Crystal record: Ti3Mo3Sb2 (R32)

Ti3Mo3Sb2 was built from V3Mo3Sb2 (R32; itself a constructed crystal) by replacing V by Ti.

Method
r2SCAN: meta-GGA DFT (our DFT code), gave the structure
HSE06: hybrid DFT (our DFT code), relaxed for itself
PBEsol: plane-wave DFT (our DFT code), relaxed for itself

Computing times, on virtual CPUs of a shared AMD EPYC server
Method | k-points | One run
r2SCAN (our DFT code) | 7×7×7 | 46 s on 1 CPU
PBEsol (our DFT code) | 7×7×7 | 42 s on 1 CPU
r2SCAN+SOC (our DFT code) | 7×7×7 | 2 min on 1 CPU
HSE06 (our DFT code) | 6×6×6 | 68 s on 4 CPUs
HISS (our DFT code) | 6×6×6 | 74 s on 4 CPUs
PBEsol+DMFT (w2dynamics) | 8×8×8 | not given
One run is the wall time to compute the 8-atom cell from scratch, at fixed geometry with those k-points, plus any analysis of its bands, orbitals and charges, which differs between methods. DMFT's k-points and times are for primitive cells, which can have fewer atoms, and one run covers its bands and all the iterations of its loop.

HSE06 tends to make a metal's bands too wide and its moments too large, so a GGA is often nearer to measurement. The density of states is a broadened average over interpolated bands, and can be 20% or more from the value at the Fermi level itself.

Properties
Formation energy (eV/atom): r2SCAN gives −0.365, HSE06 gives −0.395, PBEsol gives −0.370
Volume per atom (Å³): r2SCAN gives 16.66, HSE06 gives 16.42, PBEsol gives 16.29
Bulk modulus (GPa): PBEsol gives 188
Density of states at E_F (states/eV per atom): r2SCAN gives 0.54, HSE06 gives 0.32, PBEsol gives 0.62
Shear modulus (GPa): PBEsol gives 92
Debye temperature from elasticity (K): PBEsol gives 428

It has no band gap in r2SCAN, and the states at the Fermi level are mainly Ti d and Mo d. It has none in HSE06 or HISS either. rVV10 in the program VASP disagrees on the formation energy, giving −0.215 eV/atom. Dynamical mean-field theory (PBEsol+DMFT in w2dynamics; U = 3.2 eV and J = 0.53 eV on Mo d; U = 3.7 eV and J = 0.57 eV on Ti d; a static U of 2 eV on Sb p) describes the paramagnet at 600 K. Such results depend on U and J, and some true Mott insulators stay metals. The paramagnet is a Fermi liquid. It has a mass enhancement of 1.1 and no large unscreened d moment.

Stability
At 0 K, PBEsol finds no imaginary vibration in a supercell of 64 atoms.

Structure
The crystal is trigonal (R32). Its primitive cell in JSON:
{"lattice_angstrom": [[3.614, 2.0866, 2.9461], [-3.614, 2.0866, 2.9461], [0.0, -4.1731, 2.9461]], "species": ["Ti", "Ti", "Ti", "Mo", "Mo", "Mo", "Sb", "Sb"], "fractional": [[0.2571, 0.7429, 0.0], [0.0, 0.2571, 0.7429], [0.7429, 0.0, 0.2571], [0.2534, 0.7466, 0.5], [0.5, 0.2534, 0.7466], [0.7466, 0.5, 0.2534], [0.242, 0.242, 0.242], [0.758, 0.758, 0.758]]}